Relaxed structures from a DFT study of iPrOH adsorbed on bare β-Ga2O3(010)

They can include metastable forms and reference structures, such as a clean host or a free molecule. Learned potentials proposed many of the starting structures, and made any amorphous part.

A slab (C3Ga48H8O73), relaxed in r2SCAN+rVV10 with the first 40 atoms held:
132
Lattice="11.595 0 0 -2.9132 11.8541 0 0 0 29" pbc="T T F"
O 1.456 0.069 5.014
O 7.253 0.069 5.014
O 1.499 3.641 5.036
O 7.296 3.641 5.036
O 4.134 3.983 5
O 9.931 3.983 5
O -1.263 7.878 5.001
O 4.535 7.878 5.001
O 1.372 8.219 5.035
O 7.17 8.219 5.035
O 1.415 11.791 5.014
O 7.213 11.791 5.014
Ga 1.415 1.8 5.404
Ga 7.213 1.8 5.404
Ga -0.049 4.481 5.366
Ga 5.748 4.481 5.366
Ga 2.92 7.38 5.366
Ga 8.718 7.38 5.366
Ga 1.456 10.06 5.404
Ga 7.253 10.06 5.404
Ga 4.34 0.983 6.488
Ga 10.137 0.983 6.488
Ga 3.006 4.064 6.47
Ga 8.803 4.064 6.47
Ga -0.135 7.796 6.471
Ga 5.663 7.796 6.471
Ga -1.469 10.877 6.488
Ga 4.329 10.877 6.488
O 0.099 5.854 6.574
O 5.896 5.854 6.574
O 2.772 6.006 6.574
O 8.57 6.006 6.574
O 0.068 2.008 6.723
O 5.866 2.008 6.723
O 2.818 2.07 6.684
O 8.616 2.07 6.684
O 0.053 9.79 6.684
O 5.85 9.79 6.684
O 2.803 9.852 6.723
O 8.6 9.852 6.723
O 4.182 4.079 8.05
O 4.297 0.015 8.109
O 7.295 -0.001 8.086
O 10.089 0.001 8.088
O 1.556 3.876 8.124
O 7.355 3.883 8.124
O 9.98 4.069 8.06
O -1.319 7.789 8.057
O 4.482 7.797 8.062
O 1.303 7.985 8.123
O 7.107 7.987 8.132
O -1.418 11.845 8.093
Ga 7.126 1.909 8.239
Ga 0.004 4.916 8.194
Ga 5.8 4.926 8.198
Ga 2.861 6.95 8.189
Ga 8.657 6.938 8.193
Ga 1.544 9.963 8.235
Ga 7.344 9.953 8.244
Ga 1.33 1.901 8.252
Ga 2.995 4.028 9.539
Ga -0.137 7.818 9.543
Ga 4.319 1.018 9.65
Ga 10.121 1.011 9.601
Ga 8.795 4.017 9.552
Ga 5.659 7.845 9.556
Ga -1.448 10.849 9.611
Ga 4.343 10.859 9.6
O 0.153 1.84 9.75
O 5.945 1.857 9.72
O 2.765 2.049 9.664
O 8.567 2.048 9.662
O 0.032 5.918 9.713
O 2.823 5.943 9.696
O 5.84 5.946 9.708
O 8.637 5.93 9.705
O 0.106 9.792 9.676
O 5.896 9.808 9.685
O 2.743 9.965 9.727
O 8.527 9.998 9.74
O 4.258 3.97 11.012
O 1.518 3.854 11.108
O 7.324 3.874 11.086
O 10.062 3.906 11.081
O -1.39 7.928 11.069
O 1.373 7.982 11.127
O 4.393 7.955 11.109
O 7.162 8.002 11.123
O 4.249 0.031 11.227
O 10.002 0.073 11.223
O -1.347 11.762 11.238
O 4.401 11.766 11.242
Ga 7.053 1.887 11.323
Ga 0 4.925 11.313
Ga 5.791 4.937 11.299
Ga 2.888 6.872 11.315
Ga 8.68 6.902 11.304
Ga 1.521 9.963 11.263
Ga 7.36 9.994 11.326
Ga 1.353 1.861 11.35
Ga 10.159 1.47 12.409
Ga 2.962 4.08 12.368
Ga 8.706 4.128 12.387
Ga -0.049 7.701 12.385
Ga 5.769 7.704 12.399
Ga 4.295 10.347 12.389
Ga -1.501 10.398 12.449
Ga 4.354 1.218 12.663
O 5.894 2.081 12.715
O 2.846 2.258 12.717
O 0.185 1.931 12.798
O 8.607 2.293 12.779
O 2.885 5.816 12.78
O 8.672 5.859 12.781
O -0.002 5.977 12.786
O 5.808 5.975 12.782
O 0.034 9.53 12.777
O 5.827 9.536 12.808
O 2.64 9.939 12.814
O 8.471 9.913 12.808
H 1.906 10.921 13.674
O 1.433 11.753 14.091
H 6.864 0.755 14.549
H 4.988 2.364 15.095
H 3.83 10.899 15.107
C 6.461 0.081 15.312
C 4.952 0.232 15.384
H 3.431 1.728 15.692
C 4.516 1.63 15.754
H 1.617 11.36 16.085
H 6.905 0.349 16.272
H 4.825 1.853 16.776

A slab (C3Ga48H8O73), relaxed in r2SCAN+rVV10 with the first 40 atoms held:
132
Lattice="11.595 0 0 -2.9132 11.8541 0 0 0 29" pbc="T T F"
O 1.456 0.069 5.014
O 7.253 0.069 5.014
O 1.499 3.641 5.036
O 7.296 3.641 5.036
O 4.134 3.983 5
O 9.931 3.983 5
O -1.263 7.878 5.001
O 4.535 7.878 5.001
O 1.372 8.219 5.035
O 7.17 8.219 5.035
O 1.415 11.791 5.014
O 7.213 11.791 5.014
Ga 1.415 1.8 5.404
Ga 7.213 1.8 5.404
Ga -0.049 4.481 5.366
Ga 5.748 4.481 5.366
Ga 2.92 7.38 5.366
Ga 8.718 7.38 5.366
Ga 1.456 10.06 5.404
Ga 7.253 10.06 5.404
Ga 4.34 0.983 6.488
Ga 10.137 0.983 6.488
Ga 3.006 4.064 6.47
Ga 8.803 4.064 6.47
Ga -0.135 7.796 6.471
Ga 5.663 7.796 6.471
Ga -1.469 10.877 6.488
Ga 4.329 10.877 6.488
O 0.099 5.854 6.574
O 5.896 5.854 6.574
O 2.772 6.006 6.574
O 8.57 6.006 6.574
O 0.068 2.008 6.723
O 5.866 2.008 6.723
O 2.818 2.07 6.684
O 8.616 2.07 6.684
O 0.053 9.79 6.684
O 5.85 9.79 6.684
O 2.803 9.852 6.723
O 8.6 9.852 6.723
O 4.296 0.015 8.106
O 10.089 0.001 8.087
O 1.557 3.876 8.124
O 7.354 3.883 8.123
O 4.183 4.079 8.051
O 9.98 4.069 8.06
O -1.321 7.788 8.054
O 4.481 7.797 8.061
O 1.302 7.985 8.124
O 7.107 7.986 8.133
O -1.418 11.845 8.097
O 4.38 11.853 8.088
Ga 7.126 1.909 8.241
Ga 0.005 4.915 8.193
Ga 5.801 4.927 8.198
Ga 2.86 6.95 8.189
Ga 8.656 6.936 8.193
Ga 1.544 9.964 8.238
Ga 7.345 9.953 8.244
Ga 1.33 1.9 8.251
Ga 2.996 4.029 9.54
Ga -0.14 7.82 9.539
Ga 4.32 1.023 9.642
Ga 10.119 1.012 9.597
Ga 8.794 4.014 9.551
Ga 5.657 7.846 9.556
Ga -1.448 10.849 9.619
Ga 4.342 10.856 9.601
O 0.15 1.845 9.748
O 5.946 1.861 9.723
O 8.568 2.05 9.658
O 2.763 2.053 9.667
O 0.034 5.918 9.71
O 2.822 5.942 9.697
O 5.835 5.947 9.708
O 8.63 5.925 9.703
O 0.104 9.793 9.677
O 5.896 9.809 9.682
O 2.74 9.966 9.733
O 8.526 10 9.741
O 4.254 3.97 11.019
O 1.511 3.856 11.113
O 7.314 3.87 11.092
O 10.059 3.906 11.082
O -1.396 7.916 11.054
O 1.371 7.989 11.129
O 4.387 7.96 11.107
O 7.156 8.004 11.123
O 4.245 0.039 11.214
O 10.005 0.075 11.219
O -1.346 11.774 11.242
O 4.404 11.764 11.24
Ga 1.347 1.871 11.342
Ga 7.045 1.881 11.337
Ga -0.007 4.93 11.311
Ga 5.787 4.941 11.3
Ga 2.883 6.878 11.313
Ga 8.671 6.901 11.301
Ga 1.513 9.971 11.271
Ga 7.361 9.995 11.325
Ga 10.156 1.472 12.403
Ga 2.956 4.092 12.372
Ga 8.699 4.129 12.387
Ga -0.063 7.701 12.372
Ga 5.76 7.711 12.398
Ga 4.278 10.355 12.399
Ga -1.504 10.442 12.487
Ga 4.342 1.23 12.65
O 5.897 2.046 12.737
O 2.837 2.273 12.736
O 0.187 1.91 12.805
O 8.606 2.295 12.773
O 2.878 5.827 12.782
O 8.668 5.861 12.78
O -0.007 5.979 12.785
O 5.801 5.983 12.782
O 0.02 9.524 12.771
O 5.814 9.543 12.807
O 8.469 9.916 12.806
O 2.622 9.969 12.839
H 1.806 10.902 13.732
O 1.321 11.762 14.043
H 1.696 0.552 14.29
H -1.207 10.657 14.81
C -0.901 11.683 15.052
C 0.596 11.748 15.299
H 0.938 9.654 15.615
H 3.748 0.85 15.774
H 1.464 0.089 15.96
C 1.114 10.6 16.133
H 2.182 10.704 16.323
H 0.592 10.569 17.09

A slab (C3Ga48H8O73), relaxed in r2SCAN+rVV10 with the first 40 atoms held:
132
Lattice="11.595 0 0 -2.9132 11.8541 0 0 0 29" pbc="T T F"
O 1.456 0.069 5.014
O 7.253 0.069 5.014
O 1.499 3.641 5.036
O 7.296 3.641 5.036
O 4.134 3.983 5
O 9.931 3.983 5
O -1.263 7.878 5.001
O 4.535 7.878 5.001
O 1.372 8.219 5.035
O 7.17 8.219 5.035
O 1.415 11.791 5.014
O 7.213 11.791 5.014
Ga 1.415 1.8 5.404
Ga 7.213 1.8 5.404
Ga -0.049 4.481 5.366
Ga 5.748 4.481 5.366
Ga 2.92 7.38 5.366
Ga 8.718 7.38 5.366
Ga 1.456 10.06 5.404
Ga 7.253 10.06 5.404
Ga 4.34 0.983 6.488
Ga 10.137 0.983 6.488
Ga 3.006 4.064 6.47
Ga 8.803 4.064 6.47
Ga -0.135 7.796 6.471
Ga 5.663 7.796 6.471
Ga -1.469 10.877 6.488
Ga 4.329 10.877 6.488
O 0.099 5.854 6.574
O 5.896 5.854 6.574
O 2.772 6.006 6.574
O 8.57 6.006 6.574
O 0.068 2.008 6.723
O 5.866 2.008 6.723
O 2.818 2.07 6.684
O 8.616 2.07 6.684
O 0.053 9.79 6.684
O 5.85 9.79 6.684
O 2.803 9.852 6.723
O 8.6 9.852 6.723
O 4.289 0.016 8.097
O 7.29 0.005 8.087
O 10.086 0.007 8.088
O 1.568 3.875 8.124
O 7.359 3.874 8.133
O 4.192 4.072 8.053
O 9.984 4.063 8.061
O -1.312 7.781 8.051
O 4.486 7.791 8.06
O 1.314 7.984 8.124
O 7.112 7.976 8.123
O -1.425 11.845 8.106
Ga 1.326 1.896 8.238
Ga 7.12 1.907 8.244
Ga 0.011 4.91 8.189
Ga 5.81 4.924 8.193
Ga 2.866 6.945 8.193
Ga 8.665 6.933 8.198
Ga 7.34 9.951 8.241
Ga 1.541 9.96 8.251
Ga 3.01 4.04 9.538
Ga -0.125 7.831 9.54
Ga 4.319 1.011 9.62
Ga 10.124 1.004 9.601
Ga 8.809 4.013 9.556
Ga 5.672 7.846 9.552
Ga -1.45 10.837 9.642
Ga 4.346 10.848 9.598
O 0.131 1.894 9.734
O 5.939 1.86 9.741
O 2.767 2.067 9.677
O 8.569 2.051 9.682
O 0.049 5.918 9.697
O 2.837 5.941 9.71
O 5.836 5.935 9.703
O 8.631 5.913 9.708
O 0.108 9.806 9.667
O 5.898 9.81 9.658
O 2.721 10.015 9.748
O 8.52 9.998 9.723
O -1.383 7.89 11.02
O 1.499 3.871 11.13
O 4.267 3.945 11.053
O 7.31 3.856 11.123
O 10.079 3.9 11.107
O 1.36 8.004 11.113
O 4.407 7.954 11.082
O 7.152 7.99 11.092
O 4.216 0.085 11.243
O 10.062 0.095 11.24
O -1.375 11.821 11.213
O 4.461 11.785 11.219
Ga 1.357 1.889 11.272
Ga 7.104 1.865 11.325
Ga -0.013 4.982 11.313
Ga 5.794 4.96 11.3
Ga 2.878 6.929 11.311
Ga 8.679 6.919 11.301
Ga 1.524 9.989 11.342
Ga 7.42 9.979 11.336
Ga 10.187 1.504 12.399
Ga 8.706 4.149 12.398
Ga 2.934 4.159 12.371
Ga 5.767 7.731 12.387
Ga -0.085 7.768 12.372
Ga 4.31 10.388 12.403
Ga 4.374 1.416 12.489
Ga -1.472 10.63 12.649
O 0.034 9.587 12.737
O 8.568 9.812 12.736
O 0.248 1.889 12.84
O 5.996 1.945 12.805
O 2.851 2.336 12.77
O 8.651 2.317 12.806
O 2.878 5.88 12.785
O 8.665 5.877 12.782
O -0.007 6.034 12.782
O 5.798 5.999 12.78
O 5.86 9.565 12.773
O 2.684 9.95 12.805
H 1.063 0.959 13.729
O 1.55 0.098 14.039
H 1.18 11.324 14.27
H 4.075 1.216 14.807
C 3.776 0.186 15.039
C 2.28 0.11 15.291
H 1.922 2.2 15.615
H -0.863 11.005 15.764
H 1.416 11.774 15.943
C 1.759 1.252 16.132
H 0.692 1.139 16.329
H 2.286 1.285 17.086

A slab (C3Ga48H8O73), relaxed in r2SCAN+rVV10 with the first 40 atoms held:
132
Lattice="11.595 0 0 -2.9132 11.8541 0 0 0 29" pbc="T T F"
O 1.456 0.069 5.014
O 7.253 0.069 5.014
O 1.499 3.641 5.036
O 7.296 3.641 5.036
O 4.134 3.983 5
O 9.931 3.983 5
O -1.263 7.878 5.001
O 4.535 7.878 5.001
O 1.372 8.219 5.035
O 7.17 8.219 5.035
O 1.415 11.791 5.014
O 7.213 11.791 5.014
Ga 1.415 1.8 5.404
Ga 7.213 1.8 5.404
Ga -0.049 4.481 5.366
Ga 5.748 4.481 5.366
Ga 2.92 7.38 5.366
Ga 8.718 7.38 5.366
Ga 1.456 10.06 5.404
Ga 7.253 10.06 5.404
Ga 4.34 0.983 6.488
Ga 10.137 0.983 6.488
Ga 3.006 4.064 6.47
Ga 8.803 4.064 6.47
Ga -0.135 7.796 6.471
Ga 5.663 7.796 6.471
Ga -1.469 10.877 6.488
Ga 4.329 10.877 6.488
O 0.099 5.854 6.574
O 5.896 5.854 6.574
O 2.772 6.006 6.574
O 8.57 6.006 6.574
O 0.068 2.008 6.723
O 5.866 2.008 6.723
O 2.818 2.07 6.684
O 8.616 2.07 6.684
O 0.053 9.79 6.684
O 5.85 9.79 6.684
O 2.803 9.852 6.723
O 8.6 9.852 6.723
O 4.289 0.015 8.096
O 7.29 0.005 8.087
O 10.086 0.008 8.088
O 1.568 3.875 8.124
O 7.359 3.874 8.133
O 4.192 4.072 8.053
O 9.985 4.063 8.061
O -1.313 7.781 8.051
O 4.486 7.791 8.06
O 1.314 7.984 8.123
O 7.112 7.977 8.123
O -1.426 11.846 8.106
Ga 1.326 1.897 8.238
Ga 7.121 1.907 8.244
Ga 0.011 4.91 8.189
Ga 5.81 4.924 8.194
Ga 2.866 6.944 8.192
Ga 8.665 6.933 8.198
Ga 7.34 9.951 8.242
Ga 1.541 9.96 8.251
Ga 3.011 4.04 9.538
Ga -0.125 7.832 9.538
Ga 4.319 1.011 9.618
Ga 10.124 1.004 9.602
Ga 8.809 4.013 9.556
Ga 5.672 7.846 9.552
Ga -1.449 10.837 9.642
Ga 4.347 10.848 9.598
O 0.131 1.894 9.735
O 5.94 1.86 9.741
O 2.767 2.067 9.677
O 8.57 2.051 9.682
O 0.049 5.918 9.696
O 2.838 5.941 9.71
O 5.837 5.935 9.704
O 8.63 5.912 9.708
O 0.107 9.806 9.665
O 5.898 9.81 9.658
O 2.721 10.016 9.749
O 8.52 9.999 9.724
O -1.384 7.891 11.018
O 1.499 3.872 11.129
O 4.267 3.945 11.055
O 7.309 3.855 11.125
O 10.079 3.9 11.106
O 1.361 8.004 11.11
O 4.407 7.955 11.082
O 7.153 7.991 11.093
O 4.216 0.087 11.241
O 10.063 0.095 11.241
O -1.376 11.822 11.213
O 4.462 11.784 11.22
Ga 1.358 1.889 11.273
Ga 7.106 1.864 11.326
Ga -0.013 4.982 11.312
Ga 5.795 4.96 11.301
Ga 2.878 6.93 11.309
Ga 8.679 6.918 11.301
Ga 1.525 9.991 11.344
Ga 7.422 9.979 11.338
Ga 10.19 1.503 12.402
Ga 8.707 4.148 12.398
Ga 2.933 4.161 12.372
Ga 5.766 7.732 12.387
Ga -0.085 7.768 12.367
Ga 4.31 10.389 12.405
Ga 4.375 1.422 12.482
O 0.035 9.587 12.73
O 8.568 9.817 12.741
Ga -1.471 10.632 12.65
O 0.25 1.889 12.843
O 5.997 1.941 12.807
O 2.851 2.337 12.766
O 8.653 2.316 12.806
O 2.878 5.883 12.785
O 8.666 5.877 12.782
O -0.007 6.035 12.781
O 5.799 6 12.78
O 5.859 9.565 12.775
O 2.684 9.952 12.807
H 1.078 0.965 13.736
O 1.571 0.106 14.034
H 1.203 11.353 14.386
H 3.977 1.255 14.84
C 3.74 0.224 15.12
C 2.244 0.048 15.318
H -0.585 9.755 15.381
H 1.835 0.875 15.903
H 4.28 0.034 16.05
H -2.093 10.441 16.018
C -1.013 10.576 15.962
H -0.597 10.526 16.968
